Relaxed structures: amorphous Si18Ge17Te65

A learned potential made each cell by melting and quenching, and DFT then relaxed it at 0 K.

A cell of the glass, with its volume free (17 Ge, 18 Si and 65 Te atoms), relaxed in r2SCAN+rVV10:
100
Lattice="15.1027 0 0 0 15.1027 0 0 0 15.1027" pbc="T T T"
Te 13.656 11.334 0.242
Si 4.247 1.02 0.348
Ge 14.904 8.465 0.53
Te 5.341 4.273 0.63
Si 3.908 8.498 0.553
Te 4.633 13.661 0.624
Te 8.813 14.338 0.845
Te 2.003 9.989 0.883
Te 9.627 10.193 1.107
Te 12.771 0.482 1.171
Te 9.717 3.198 1.272
Te 5.812 9.96 1.355
Te 0.464 6.008 1.506
Te 8.22 6.573 1.771
Si 10.415 0.865 1.91
Si 4.358 2.442 2.204
Te 4.017 6.675 2.384
Si 9.394 12.354 2.36
Ge 12.396 10.234 2.565
Si 6.251 7.875 2.675
Te 1.564 14.131 2.778
Te 13.337 5.465 2.95
Ge 5.69 14.093 3.008
Te 6.329 1.542 3.496
Te 2.397 3.143 3.611
Te 11.502 12.508 3.696
Te 7.333 12.275 3.92
Si 8.876 6.701 4.195
Te 14.727 9.672 4.246
Ge 3.636 13.847 4.307
Te 9.608 0.504 4.353
Te 10.944 8.083 4.545
Te 9.244 4.217 4.64
Te 13.359 1.951 4.862
Te 3.509 11.362 4.983
Te 6.906 8.071 5.126
Te 0.142 13.763 5.115
Te 14.482 5.95 5.434
Te 5.642 4.973 5.522
Si 0.98 11.373 5.464
Ge 3.968 2.902 5.737
Si 11.512 0.687 5.972
Ge 4.001 0.401 6.16
Te 2.698 7.882 6.18
Ge 13.175 4.02 6.462
Ge 10.718 4.375 6.793
Si 10.559 8.34 7.018
Te 11.88 13.516 7.015
Te 6.345 14.818 7.081
Si 4.205 6.155 7.248
Te 12.877 9.109 7.594
Te 2.574 4.162 7.81
Te 2.126 0.062 7.896
Te 8.782 9.989 7.851
Te 10.38 1.935 7.981
Te 9.442 6.304 8.039
Te 0.865 11.176 8.025
Si 2.213 9.068 8.381
Te 5.216 11.575 8.705
Te 14.082 3.677 8.838
Te 13.678 14.46 8.867
Te 5.65 7.229 9.013
Te 6.637 3.257 9.124
Si 5.91 0.86 9.282
Si 4.3 9.347 9.495
Ge 12.604 1.653 9.634
Te 0.928 7.366 9.693
Si 3.585 0.844 9.792
Ge 12.099 8.874 10.027
Si 3.074 3.104 10.203
Ge 9.929 9.996 10.208
Te 10.63 12.492 10.551
Te 12.231 6.466 10.888
Ge 5.302 12.904 10.982
Te 7.239 14.638 10.954
Te 5.091 3.93 11.422
Te 1.005 3.737 11.491
Te 13.533 10.494 11.456
Si 0.399 8.884 11.661
Te 3.262 14.41 11.757
Ge 4.168 9.509 11.923
Te 1.947 10.838 11.966
Ge 12.754 1.765 12.221
Te 8.743 8.874 12.266
Te 10.223 1.159 12.645
Ge 10.415 6.869 12.735
Te 14.17 14.644 12.692
Te 8.66 4.92 12.846
Te 5.886 11.229 12.873
Te 0.286 7.134 13.396
Te 4.479 7.375 13.414
Te 10.281 12.531 13.365
Te 2.751 4.223 13.75
Te 12.704 4.22 13.707
Si 10.322 3.322 13.905
Ge 11.53 10.144 14.037
Te 2.019 1.6 14.442
Te 6.298 1.943 14.377
Ge 12.603 13.616 14.492
Te 11.691 6.689 15.015

A cell of the glass, with its volume free (17 Ge, 18 Si and 65 Te atoms), relaxed in r2SCAN+rVV10:
100
Lattice="15.1298 0 0 0 15.1298 0 0 0 15.1298" pbc="T T T"
Te 10.784 8.029 0.226
Te 1.244 11.668 0.238
Ge 13.97 13.013 0.657
Te 14.649 2.984 1.007
Si 7.97 5.435 0.964
Te 4.369 10.183 0.956
Te 5.781 6.713 1.083
Ge 2.27 14.164 1.094
Te 11.566 0.437 1.327
Te 7.465 0.072 1.442
Te 3.706 2.849 1.395
Si 7.501 12.662 1.76
Si 9.873 6.434 1.91
Te 1.67 6.263 2.023
Si 1.518 3.728 2.347
Te 11.205 4.367 2.472
Si 5.138 4.668 2.463
Te 7.452 3.658 2.692
Te 12.433 10.793 2.687
Si 5.687 11.445 2.717
Te 13.643 8.261 2.754
Si 9.621 15 2.818
Ge 13.447 1.107 3.145
Te 9.472 12.516 3.344
Te 15.086 14.071 3.302
Te 2.047 9.918 3.631
Te 9.331 7.861 3.905
Te 4.1 13.063 3.889
Ge 2.621 0.851 4.325
Si 13.825 12.146 4.409
Te 4.21 5.821 4.535
Te 6.253 9.798 4.502
Ge 6.382 14.483 4.527
Te 13.01 5.202 4.566
Te 1.136 3.106 4.739
Te 5.213 1.836 4.803
Te 9.592 1.145 4.999
Ge 12.128 0.477 5.221
Si 14.13 8.608 5.205
Si 0.231 10.549 5.245
Ge 11.015 6.761 5.54
Ge 3.867 10.66 5.58
Te 0.487 6.73 5.93
Te 6.548 5.519 6.04
Te 12.363 13.137 6.189
Te 12.149 8.761 6.771
Ge 6.464 13.876 6.992
Te 2.521 15.101 6.952
Ge 12.447 4.11 7.12
Te 8.629 12.306 7.097
Te 9.96 5.011 7.159
Ge 4.579 1.507 7.311
Te 13.012 1.626 7.396
Te 0.879 10.755 7.645
Te 3.786 8.184 7.763
Te 3.2 3.817 7.907
Ge 4.958 5.84 8.064
Ge 1.12 8.063 8.322
Te 4.939 12.175 8.405
Te 6.804 0.841 8.592
Si 7.213 11.236 8.805
Te 7.586 8.737 8.867
Te 13.71 5.141 9.208
Te 10.086 14.728 9.266
Te 11.949 11.134 9.73
Te 9.933 3.637 10.319
Te 6.203 5.763 10.391
Te 3.615 14.666 10.536
Ge 3.149 3.506 10.596
Te 0.426 12.534 10.927
Si 10.443 12.793 10.88
Te 1.643 1.437 11.008
Si 12.377 3.922 11.005
Te 2.132 5.885 11.099
Si 10.488 1.293 11.152
Te 5.648 3.199 11.217
Te 8.049 11.77 11.239
Te 10.594 7.992 11.272
Si 8.364 9.137 11.256
Te 14.839 8.356 11.544
Te 12.969 1.524 11.592
Ge 13.774 10.794 11.638
Te 4.451 11.085 12.04
Si 3.565 13.367 12.731
Te 9.018 0.625 13.022
Te 6.939 8.194 13.108
Te 12.714 5.177 13.176
Si 1.306 13.051 13.221
Te 10.992 13.642 13.227
Ge 10.443 6.417 13.357
Te 3.679 6.469 13.353
Te 0.782 3.873 13.783
Te 8.581 4.598 13.799
Te 12.617 11.108 13.883
Ge 5.958 10.447 14.092
Te 14.977 8.107 14.341
Te 0.295 15.063 14.354
Si 1.484 6.171 14.6
Te 4.614 14.388 14.708
Te 8.243 11.338 14.92

A cell of the glass, with its volume free (17 Ge, 18 Si and 65 Te atoms), relaxed in r2SCAN+rVV10:
100
Lattice="15.0548 0 0 0 15.0548 0 0 0 15.0548" pbc="T T T"
Si 2.972 11.772 0.045
Te 14.116 1.388 0.111
Te 8.979 6.726 0.287
Te 0.687 10.782 0.436
Te 12.376 12.931 0.449
Ge 6.374 9.793 0.545
Te 7.471 12.406 0.658
Te 5.097 6.818 0.835
Te 11.993 4.853 0.911
Te 1.095 5.016 1.15
Ge 12.931 7.371 1.264
Ge 14.087 3.473 1.632
Te 2.1 0.372 2.016
Te 4.096 10.607 2.003
Si 7.287 7.053 2.154
Te 11.181 8.856 2.524
Ge 5.489 12.847 2.509
Te 15.041 7.675 2.744
Te 6.649 1.306 2.807
Ge 10.145 4.233 2.907
Te 10.871 1.581 2.988
Te 7.46 9.365 3.002
Ge 4.425 15.024 3.206
Te 9.937 12.827 3.633
Te 7.376 5.358 4.009
Te 3.303 6.648 3.997
Ge 13.327 9.339 3.959
Te 14.727 2.905 4.093
Te 13.773 11.938 4.173
Te 11.455 5.483 4.886
Te 6.133 12.077 4.905
Ge 7.478 0.764 5.246
Te 3.207 2.973 5.167
Te 2.126 10.376 5.219
Si 8.145 13.524 5.271
Si 5.401 6.221 5.361
Si 11.698 12.606 5.41
Si 3.796 0.523 5.496
Si 11.249 1.675 5.454
Si 12.757 3.508 5.566
Te 1.531 14.573 6.005
Te 9.592 9.002 6.18
Te 1.692 6.408 6.257
Te 13.264 8.618 6.475
Te 12.46 14.756 6.54
Te 9.067 2.353 6.556
Te 5.521 8.411 6.619
Si 0.744 8.74 6.565
Te 5.159 4.15 6.835
Si 1.994 12.271 6.947
Te 5.681 0.447 7.141
Ge 10.471 11.291 7.122
Te 14.11 4.028 7.63
Te 8.656 13.073 7.669
Si 7.756 8.23 7.755
Te 4.2 12.237 8.187
Te 7.989 5.73 8.311
Te 0.075 12.031 8.56
Ge 0.894 9.568 8.806
Te 12.083 3.34 9.43
Te 11.53 11.196 9.493
Te 2.666 4.946 9.719
Te 7.32 9.81 9.69
Te 14.922 0.638 9.756
Te 2.603 0.919 9.909
Te 3.187 9.14 9.955
Te 14.592 7.854 10.285
Te 5.766 2.73 10.435
Te 10.428 0.558 10.517
Te 3.227 13.37 10.528
Te 10.64 7.501 10.605
Si 8.505 6.174 10.76
Si 1.977 7.071 10.76
Ge 9.691 9.915 10.881
Ge 13.908 2.571 11.264
Te 7.384 13.523 11.38
Ge 4.198 4.419 11.941
Te 6.537 7.256 11.93
Te 9.447 4.206 11.995
Te 13.635 11.46 11.987
Si 8.604 0.519 12.243
Si 7.456 2.604 12.252
Te 13.952 5.04 12.417
Ge 0.162 9.319 12.782
Te 12.251 1.245 12.914
Te 2.283 2.753 13.101
Te 4.309 11.051 13.061
Ge 11.009 13.008 13.142
Te 0.951 14.22 13.25
Te 2.384 7.032 13.263
Te 9.582 10.596 13.404
Ge 6.022 13.005 13.541
Si 1.092 4.859 13.677
Te 13.085 7.857 13.763
Te 4.765 0.159 14.037
Ge 6.833 5.835 14.133
Si 14.39 12.454 14.139
Te 9.524 0.014 14.507
Te 6.459 3.278 14.496
Si 2.732 14.129 15.035

A cell of the glass, with its volume free (17 Ge, 18 Si and 65 Te atoms), relaxed in r2SCAN+rVV10:
100
Lattice="15.0739 0 0 0 15.0739 0 0 0 15.0739" pbc="T T T"
Ge 1.056 12.665 0.002
Te 0.378 7.308 0.546
Ge 12.786 13.938 0.76
Te 11.054 1.16 1.047
Ge 6.446 1.968 1.128
Te 7.951 4.086 1.317
Te 3.629 9.527 1.276
Te 11.821 4.933 1.42
Te 14.484 11.303 1.509
Te 0.959 3.301 1.579
Te 2.964 13.648 1.576
Te 7.885 8.525 1.74
Ge 14.392 5.273 1.81
Te 4.497 5.682 1.925
Te 10.296 12.165 1.991
Ge 2.505 7.292 2.069
Te 4.131 1.786 2.299
Si 9.731 14.641 2.405
Te 7.276 0.002 2.594
Si 5.667 9.386 2.749
Te 13.912 0.042 2.874
Te 11.862 9.19 3.034
Ge 2.912 3.996 3.335
Te 6.072 11.761 3.545
Ge 15.005 12.898 3.516
Ge 9.408 8.714 3.983
Te 2.445 12.447 4.011
Ge 14.271 6.029 4.153
Te 9.355 6.132 4.434
Te 1.709 6.736 4.708
Si 13.385 8.164 4.745
Te 10.716 14.113 4.778
Te 5.349 8.062 4.868
Te 0.464 9.429 5.098
Te 9.543 2.561 5.332
Te 13.552 11.792 5.421
Te 12.966 4.266 5.545
Te 3.444 0.606 5.569
Ge 6.367 10.336 5.686
Te 5.82 4.399 5.878
Si 11.124 5.912 6.227
Te 8.928 10.087 6.208
Si 9.394 0.327 6.464
Te 7.017 14.577 6.458
Te 14.327 1.106 6.705
Si 4.464 2.527 6.893
Te 12.183 8.076 6.942
Ge 8.089 3.758 7.132
Ge 14.274 13.588 7.26
Te 5.137 11.43 7.699
Te 1.587 12.771 7.941
Si 2.613 15.046 7.908
Si 5.936 1.145 8.067
Te 2.538 3.684 8.099
Te 3.265 7.725 8.087
Te 9.87 5.281 8.325
Si 1.05 1.625 8.445
Te 7.352 8.041 8.425
Te 10.442 0.238 8.78
Si 5.146 9.231 8.95
Ge 12.731 14.013 9.144
Te 7.608 2.464 9.344
Te 14.835 5.713 9.286
Te 0.121 9.733 9.329
Te 11.642 11.496 9.351
Te 4.452 14.992 9.655
Si 1.403 7.591 9.797
Te 7.77 12.423 10.178
Te 12.828 2.953 10.377
Te 6.674 6.28 10.487
Te 11.138 7.942 10.502
Si 15.042 1.697 10.582
Ge 13.083 9.734 10.84
Si 9.888 11.609 11.24
Te 5.009 9.698 11.457
Te 14.348 14.454 11.489
Ge 0.36 5.2 11.77
Si 9.576 9.328 11.941
Ge 7.229 8.293 12.035
Te 2.178 7.08 12.129
Te 1.39 2.869 12.325
Si 6.88 13.083 12.462
Te 7.764 0.363 12.586
Te 4.341 12.792 12.556
Te 9.441 5.297 12.694
Te 12.042 2.048 12.902
Te 5.453 3.756 12.984
Te 10.888 13.12 13.01
Te 13.402 6.201 13.081
Te 1.386 10.97 13.082
Te 13.767 10.194 13.34
Te 3.727 0.242 13.758
Si 5.94 1.461 13.896
Ge 11.681 4.449 13.926
Si 7.361 5.005 14.119
Te 6.223 7.324 14.285
Te 10.611 9.165 14.255
Te 15.032 14.959 14.34
Te 7.3 11.46 14.35
Si 9.81 11.571 14.668

A cell of the glass, with its volume free (17 Ge, 18 Si and 65 Te atoms), relaxed in r2SCAN+rVV10:
100
Lattice="15.2177 0 0 0 15.2177 0 0 0 15.2177" pbc="T T T"
Ge 2.605 3.9 0.113
Te 14.213 8.694 0.245
Te 7.932 8.279 0.38
Te 8.165 3.993 0.628
Si 12.591 10.572 0.788
Te 12.128 4.885 0.864
Te 10.891 0.933 1.14
Si 8.429 1.454 1.139
Te 3.886 9.035 1.129
Si 8.926 10.46 1.283
Te 0.518 3.246 1.429
Te 4.694 3.851 1.539
Ge 0.906 12.003 1.538
Te 13.613 12.822 1.479
Te 3.005 13.536 2.26
Te 7.034 11.502 2.598
Te 10.989 9.918 2.66
Te 7.2 7.411 2.912
Si 5.654 9.402 2.907
Si 2.571 8.779 3.272
Te 0.397 10.07 3.251
Te 7.708 0.515 3.367
Ge 12.175 4.164 3.429
Te 2.048 6.304 3.49
Te 13.555 1.961 3.771
Te 13.077 6.574 4.069
Te 2.433 2.322 4.261
Si 2.558 15.01 4.36
Te 6.415 3.505 4.622
Te 9.84 4.08 4.625
Ge 9.532 1.522 5.045
Te 4.229 9.68 4.984
Te 0.358 13.959 4.98
Te 11.844 13.479 5.054
Si 11.837 0.788 5.216
Si 0.14 6.339 5.157
Te 5.322 5.79 5.701
Ge 4.544 2.084 5.808
Te 4.643 14.693 5.755
Te 7.831 12.376 6.055
Te 0.261 4.303 6.646
Te 0.401 8.41 6.604
Te 7.753 8.474 6.58
Ge 10.084 11.125 6.927
Te 8.254 1.143 7.392
Si 0.894 13.844 7.448
Si 12.321 13.898 7.506
Te 12.511 1.181 7.632
Ge 6.967 6.269 7.754
Te 13.17 5.213 7.89
Te 2.745 12.195 7.959
Si 8.27 13.896 7.954
Te 4.39 3.124 8.193
Te 9.047 4.724 8.222
Te 1.091 0.966 8.377
Te 14.175 12.542 8.439
Si 14.266 7.396 8.514
Te 8.877 9.509 8.857
Te 10.46 12.989 8.983
Te 12.417 8.981 9.22
Te 4.663 9.878 9.372
Te 3.628 0.74 9.466
Ge 6.902 10.934 10.021
Te 6.868 13.617 10.067
Te 6.171 6.406 10.335
Si 7.897 4.538 10.453
Te 2.154 5.442 10.456
Si 0.238 7.011 10.495
Te 2.29 13.09 10.637
Te 6.922 2.217 11.022
Te 13.956 2.303 10.992
Te 0.976 9.324 11.276
Ge 13.633 9.801 11.42
Ge 3.591 10.87 11.755
Te 13.578 6.006 11.947
Te 10.537 0.068 12.021
Te 9.787 5.094 12.053
Te 12.832 12.137 12.275
Ge 3.213 7.067 12.401
Te 7.199 10.086 12.475
Si 8.542 1.447 12.815
Ge 12.594 1.446 13.004
Te 3.069 2.405 13.076
Ge 0.323 2.687 13.099
Te 10.463 8.809 13.134
Ge 13.007 8.227 13.166
Te 5.538 12.125 13.2
Ge 1.613 14.144 13.334
Te 5.581 6.045 13.392
Si 9.489 3.347 13.788
Si 11.369 10.998 14.032
Te 1.472 11.681 14.239
Ge 5.788 3.475 14.302
Te 14.652 0.455 14.416
Ge 14.686 4.681 14.504
Te 7.129 0.222 14.561
Te 1.736 6.267 14.584
Si 11.513 2.782 14.761
Te 9.435 12.359 14.879
Te 3.142 0.236 15.116

A cell of the glass, with its volume free (17 Ge, 18 Si and 65 Te atoms), relaxed in r2SCAN+rVV10:
100
Lattice="15.1862 0 0 0 15.1862 0 0 0 15.1862" pbc="T T T"
Si 10.082 10.211 0.222
Te 2.709 14.264 0.437
Si 11.308 8.291 0.656
Ge 10.954 1.445 1.133
Te 0.041 5.927 1.201
Ge 15.16 1.174 1.28
Te 9.665 6.54 1.318
Te 6.282 14.854 1.316
Te 3.525 11.767 1.391
Ge 0.006 8.524 1.597
Te 8.837 2.842 1.783
Te 4.965 1.98 2.103
Te 5.703 8.284 2.109
Te 13.012 2.485 2.43
Te 9.143 10.708 2.48
Te 10.357 14.437 2.473
Te 12.777 9.197 2.646
Si 8.182 0.583 2.704
Ge 8.262 8.271 2.682
Ge 1.564 15.017 2.831
Te 14.971 12.976 2.939
Te 3.807 5.014 2.954
Si 1.559 6.193 3.248
Te 1.783 8.726 3.441
Ge 12.814 0.111 4.023
Te 12.703 6.755 4.007
Te 5.85 11.987 4.048
Si 5.087 0.992 4.445
Te 3.857 13.939 4.527
Te 7.491 0.636 5.134
Te 11.489 12.263 5.135
Te 8.43 7.862 5.255
Si 3.425 4.617 5.406
Si 0.076 12.31 5.361
Te 0.927 5.147 5.484
Si 10.83 7.138 5.614
Te 4.916 8.41 5.621
Te 15.074 1.156 5.706
Te 11.068 4.63 6.132
Te 2.316 11.393 6.071
Te 11.173 0.907 6.247
Te 13.789 10.442 6.201
Te 3.968 2.309 6.324
Te 7.005 11.884 6.525
Si 14.626 14.082 6.752
Te 5.014 5.916 6.888
Si 12.249 13.858 6.877
Te 1.064 9.202 7.214
Ge 13.19 2.423 7.313
Si 5.814 9.882 7.546
Te 11.473 8.151 7.854
Si 11.194 5.733 8.455
Te 4.586 14.637 8.677
Te 10.989 13.01 8.865
Te 0.69 13.858 8.941
Te 1.59 3.036 8.967
Te 8.278 1.536 9.122
Te 7.504 8.898 9.057
Te 3.955 10.598 9.109
Ge 2.444 0.587 9.64
Te 9.005 5.48 9.625
Te 13.148 5.073 9.846
Te 13.575 1.023 9.927
Te 7.641 12.662 10.017
Te 5.454 3.617 10.11
Ge 6.6 14.984 10.324
Te 3.953 7.602 10.382
Si 9.461 3.198 10.631
Si 12.189 14.176 10.732
Ge 11.925 2.961 10.836
Ge 6.045 10.538 10.846
Te 0.186 8.505 11.409
Te 1.403 4.093 11.497
Ge 3.913 5.17 11.584
Te 10.233 10.199 11.631
Te 13.9 12.486 11.566
Te 2.338 0.072 12.132
Ge 2.644 8.825 12.269
Te 10.391 14.995 12.313
Ge 6.325 2.932 12.457
Te 3.224 11.392 12.481
Te 6.224 0.352 12.808
Ge 0.323 1.774 12.832
Si 12.342 10.98 12.846
Te 8.836 3.463 13.034
Te 12.563 3.42 13.333
Te 7.323 7.997 13.281
Si 13.932 9.297 13.323
Si 8.613 10.153 13.604
Te 4.935 4.574 13.942
Te 12.666 7.218 14.023
Te 7.168 12.216 14.039
Ge 11.927 1.007 14.07
Te 3.203 7.575 14.525
Ge 4.882 11.01 14.477
Te 14.107 14.826 14.554
Si 5.447 8.693 14.807
Te 0.333 10.344 14.974
Te 1.512 2.766 15.079
Te 11.742 12.05 15.067
